Relaxed point defects in TlSbGe3Te5 (Cm)

Each is one defect in a periodic cell, named by the atoms that it adds and removes. Nearby atoms may have rearranged, and its site needn't be the most stable one. Unless it was free, the lattice is the bulk crystal's, which may come from another functional.

Te in place of one Ge atom (Ge14Sb5Te26Tl5, charge +1, atomic moments summing to 0.6 μB), loosely relaxed in r2SCAN+rVV10:
50
Lattice="-5.7261 0 9.4051 -7.3982 10.6438 -0.0211 -7.3982 -10.6438 -0.0211" pbc="T T T"
Tl -7.576 -6.379 0.135
Tl -0.136 -0.005 0.113
Tl -7.562 2.132 0.099
Tl -7.569 6.388 0.133
Tl -7.565 -2.112 0.18
Te -2.401 -2.114 1.225
Te -2.417 2.089 1.212
Te -9.753 4.201 1.242
Te -9.806 -4.257 1.274
Te -9.826 0.013 1.252
Ge -4.14 -4.242 1.73
Ge -11.592 -2.139 1.729
Ge -4.207 -0.011 1.679
Ge -11.573 2.179 1.726
Ge -4.138 4.237 1.729
Te -13.633 -4.255 3.138
Te -5.972 -2.402 3.074
Te -13.676 -0.01 3.097
Te -6.143 2.23 3.088
Te -13.626 4.233 3.143
Te -8.148 0.095 3.825
Ge -7.961 -4.271 3.896
Ge -15.422 -2.124 3.894
Ge -15.433 2.139 3.877
Ge -8.053 4.307 3.892
Te -10.436 -6.391 4.872
Te -10.467 -2.106 4.873
Te -3.018 -0.022 4.878
Te -10.552 2.229 4.905
Te -10.37 6.335 4.903
Ge -12.219 -8.495 5.611
Ge -12.297 -4.272 5.585
Ge -12.292 0.025 5.573
Ge -12.286 4.295 5.61
Ge -12.212 8.464 5.566
Te -14.437 -2.121 6.532
Te -7.039 -0.018 6.519
Te -14.49 2.126 6.509
Te -7.042 4.243 6.542
Te -7.087 -4.239 6.563
Sb -16.502 0 7.439
Sb -9.094 -6.375 7.515
Sb -9.099 -2.144 7.507
Sb -9.114 2.141 7.524
Sb -9.041 6.374 7.532
Te -18.42 -2.148 8.545
Te -11.063 0.004 8.51
Te -18.441 2.148 8.532
Te -11.049 -4.236 8.574
Te -11.019 4.265 8.582

Te in place of one Ge atom (Ge14Sb5Te26Tl5, charge -1, atomic moments summing to 0.7 μB), loosely relaxed in r2SCAN+rVV10:
50
Lattice="-5.7261 0 9.4051 -7.3982 10.6438 -0.0211 -7.3982 -10.6438 -0.0211" pbc="T T T"
Tl -7.603 -6.371 0.148
Tl -7.535 2.091 0.103
Tl -7.487 6.284 0.085
Tl -7.666 -2.152 0.175
Tl -14.865 -0.054 0.194
Te -9.937 4.222 0.973
Te -9.914 -4.275 1.157
Te -2.39 -2.224 1.182
Te -9.929 0.025 1.175
Te -2.402 2.076 1.282
Ge -4.28 -4.312 1.692
Ge -11.732 2.155 1.738
Ge -4.154 4.196 1.89
Ge -4.067 -0.07 2.091
Ge -11.458 -2.105 2.196
Te -13.612 -4.212 3.068
Te -6.297 -2.134 3.087
Te -13.647 0.026 3.144
Te -6.25 2.061 3.077
Te -13.71 4.252 3.075
Ge -8.134 -4.173 3.88
Ge -15.338 -2.048 3.852
Ge -7.986 -0.059 3.905
Ge -15.435 2.118 3.867
Ge -7.873 4.255 3.898
Te -10.31 2.568 4.178
Te -10.491 -6.449 4.659
Te -10.296 -2.358 4.738
Te -10.457 6.464 4.761
Te -3.036 -0.018 4.866
Ge -12.231 -4.354 5.527
Ge -12.121 4.343 5.493
Ge -12.203 -8.532 5.58
Ge -12.189 8.526 5.736
Te -11.341 0.683 5.949
Te -7.095 -4.31 6.496
Te -14.487 -2.104 6.471
Te -7.08 -0.05 6.519
Te -14.61 2.157 6.533
Te -7.08 4.18 6.476
Sb -9.062 6.409 7.439
Sb -9.156 -6.47 7.491
Sb -16.552 -0.008 7.577
Sb -8.968 -2.218 7.663
Sb -9.238 1.891 7.718
Te -11.173 -8.526 8.372
Te -11.093 8.462 8.427
Te -11.147 -4.225 8.508
Te -11.037 4.175 8.477
Te -10.973 -0.123 8.947

Te in place of one Ge atom (Ge14Sb5Te26Tl5, charge -3, atomic moments summing to 0.5 μB), loosely relaxed in r2SCAN+rVV10:
50
Lattice="-5.7261 0 9.4051 -7.3982 10.6438 -0.0211 -7.3982 -10.6438 -0.0211" pbc="T T T"
Tl -7.523 -6.307 0.173
Tl -7.524 6.312 0.167
Tl -7.556 -1.906 0.378
Tl -7.552 1.909 0.381
Te -10.332 -0.003 1.063
Te -2.362 2.092 1.149
Te -2.355 -2.107 1.153
Te -9.705 -4.135 1.311
Te -9.698 4.125 1.311
Ge -4.131 -4.196 1.766
Ge -4.14 4.202 1.771
Ge -11.719 -2.29 1.876
Ge -4.108 0.005 1.863
Ge -11.71 2.302 1.885
Te -8.355 0.013 3
Te -13.774 -0.007 3.113
Te -13.702 -4.295 3.21
Te -5.827 -2.394 3.158
Te -5.814 2.375 3.164
Te -13.714 4.279 3.219
Ge -7.943 -4.142 3.906
Ge -7.924 4.149 3.909
Ge -15.488 -2.103 3.955
Ge -15.48 2.125 3.962
Te -10.587 -2.13 4.736
Te -3.028 -0.016 4.651
Te -10.598 2.126 4.741
Te -10.331 -6.23 4.946
Te -10.332 6.214 4.947
Ge -12.099 -8.387 5.599
Ge -12.291 0.007 5.588
Ge -12.104 8.409 5.592
Ge -12.262 -4.16 5.681
Ge -12.259 4.179 5.695
Te -7.054 -0.008 6.301
Te -7.012 -4.215 6.572
Te -14.527 -2.12 6.582
Te -14.529 2.109 6.583
Te -6.998 4.202 6.573
Sb -9.009 -2.004 7.433
Sb -16.628 -0.001 7.359
Sb -9.012 2.006 7.446
Sb -9.075 -6.29 7.611
Sb -9.069 6.289 7.604
Te -10.985 0.003 8.413
Te -18.455 -2.192 8.528
Te -18.454 2.198 8.532
Te -11.054 -4.135 8.604
Te -11.051 4.142 8.601
Tl -5.899 0.001 9.33

Te in place of one Sb atom (Ge15Sb4Te26Tl5, charge -1), loosely relaxed in r2SCAN+rVV10:
50
Lattice="-5.7261 0 9.4051 -7.3982 10.6438 -0.0211 -7.3982 -10.6438 -0.0211" pbc="T T T"
Tl -7.493 -6.463 0.122
Tl -7.547 -2.074 0.097
Tl -7.544 2.086 0.101
Tl -7.491 6.475 0.118
Tl -0.106 0.006 0.163
Te -9.782 -4.286 1.147
Te -2.471 -2.104 1.148
Te -9.78 4.283 1.148
Te -2.47 2.096 1.158
Te -9.708 0 1.452
Ge -4.185 -4.243 1.732
Ge -4.182 4.267 1.735
Ge -11.465 -2.099 1.885
Ge -4.196 0.007 1.92
Ge -11.464 2.122 1.882
Te -13.637 -4.26 3.115
Te -6.309 -2.139 3.141
Te -13.635 -0.006 3.088
Te -6.308 2.126 3.145
Te -13.633 4.244 3.116
Ge -15.401 -2.084 3.835
Ge -15.395 2.105 3.84
Ge -8.015 -4.257 3.924
Ge -8.147 0.013 3.905
Ge -8.011 4.273 3.927
Te -3.117 -0.01 4.445
Te -10.454 -6.417 4.825
Te -10.416 -2.145 4.763
Te -10.417 2.128 4.765
Te -10.453 6.395 4.821
Ge -12.181 -8.578 5.527
Ge -12.182 8.586 5.52
Ge -12.195 -4.272 5.554
Ge -12.112 0.006 5.63
Ge -12.198 4.286 5.558
Te -7.041 -4.249 6.523
Te -14.477 -2.126 6.452
Te -14.476 2.114 6.456
Te -7.042 4.237 6.527
Te -7.092 -0.006 6.601
Sb -9.051 -6.396 7.529
Te -16.422 0.001 7.524
Sb -9.052 6.396 7.525
Sb -9.061 -2.078 7.562
Sb -9.063 2.081 7.569
Te -11.063 0.006 8.383
Te -18.325 -2.055 8.535
Te -18.328 2.068 8.536
Te -11.07 -4.264 8.554
Te -11.069 4.274 8.557

Ge in place of one Sb atom (Ge31Sb9Te50Tl10, charge -1), relaxed in r2SCAN+rVV10:
100
Lattice="1.672 10.6438 9.4262 -1.672 10.6438 -9.4262 -14.7964 0 -0.0423" pbc="T T T"
Tl -1.707 10.647 -9.283
Te -11.491 10.645 -8.272
Ge -5.781 10.646 -7.657
Te -15.395 10.644 -6.263
Te -7.998 8.517 -6.243
Te -7.997 12.771 -6.242
Ge -9.69 6.388 -5.53
Ge -2.289 8.526 -5.48
Ge -9.683 10.644 -5.532
Ge -2.289 12.763 -5.48
Ge -9.69 14.9 -5.53
Te -12.186 8.517 -4.66
Te -12.184 12.773 -4.66
Te -4.77 6.394 -4.643
Te -4.734 10.644 -4.587
Te -4.771 14.894 -4.643
Ge -13.867 6.408 -3.813
Ge -6.398 8.54 -3.806
Ge -13.833 10.646 -3.831
Ge -6.398 12.749 -3.805
Ge -13.865 14.884 -3.812
Te -1.361 4.263 -2.804
Te -8.773 6.388 -2.823
Te -1.408 8.588 -2.79
Te -8.763 10.646 -2.822
Te -1.41 12.703 -2.79
Te -8.772 14.903 -2.824
Te -1.361 17.026 -2.804
Sb -10.711 4.266 -1.938
Sb -3.288 6.447 -1.929
Sb -10.707 8.52 -1.94
Ge -3.32 10.646 -1.936
Sb -10.708 12.772 -1.937
Sb -3.288 14.843 -1.929
Sb -10.71 17.025 -1.939
Te -5.264 8.561 -0.952
Te -5.264 12.727 -0.95
Te -12.701 2.13 -0.944
Te -5.297 4.262 -0.929
Te -12.695 6.387 -0.936
Te -12.699 10.645 -0.944
Te -12.694 14.904 -0.936
Te -5.298 17.027 -0.928
Te -12.703 19.159 -0.944
Tl -7.411 2.138 0.126
Tl -7.382 6.43 0.106
Tl -0.036 8.517 0.131
Tl -7.405 10.647 0.124
Tl -0.036 12.775 0.13
Tl -7.381 14.861 0.107
Tl -7.413 19.153 0.126
Tl -0.031 4.258 0.154
Tl -0.032 17.033 0.154
Te -2.411 10.645 1.105
Te -2.422 2.134 1.18
Te -9.806 4.261 1.154
Te -2.417 6.4 1.171
Te -9.812 8.519 1.152
Te -9.813 12.771 1.154
Te -2.418 14.893 1.172
Te -9.806 17.028 1.155
Te -2.421 19.158 1.178
Ge -11.507 2.137 1.718
Ge -4.117 4.27 1.718
Ge -11.5 6.387 1.725
Ge -4.105 8.551 1.696
Ge -11.51 10.645 1.718
Ge -4.104 12.741 1.699
Ge -11.502 14.905 1.727
Ge -4.117 17.027 1.718
Ge -11.507 19.154 1.717
Te -13.727 8.512 3.149
Te -13.728 12.773 3.148
Te -13.725 4.252 3.164
Te -6.332 6.379 3.184
Te -6.324 10.644 3.185
Te -6.333 14.908 3.184
Te -13.727 17.034 3.165
Ge -0.614 6.382 3.925
Ge -8.013 8.516 3.905
Ge -0.64 10.644 3.886
Ge -8.014 12.772 3.905
Ge -0.614 14.905 3.925
Te -10.515 6.373 4.769
Te -3.107 8.511 4.783
Te -10.509 10.644 4.76
Te -3.107 12.776 4.785
Te -10.516 14.914 4.77
Ge -4.751 6.377 5.617
Ge -12.168 8.506 5.591
Ge -4.754 10.644 5.624
Ge -12.17 12.783 5.59
Ge -4.752 14.912 5.617
Te -7.096 8.52 6.606
Te 0.297 10.644 6.605
Te -7.097 12.771 6.607
Sb -1.635 8.514 7.503
Sb -9.045 10.644 7.486
Sb -1.635 12.775 7.505
Te -3.615 10.644 8.509
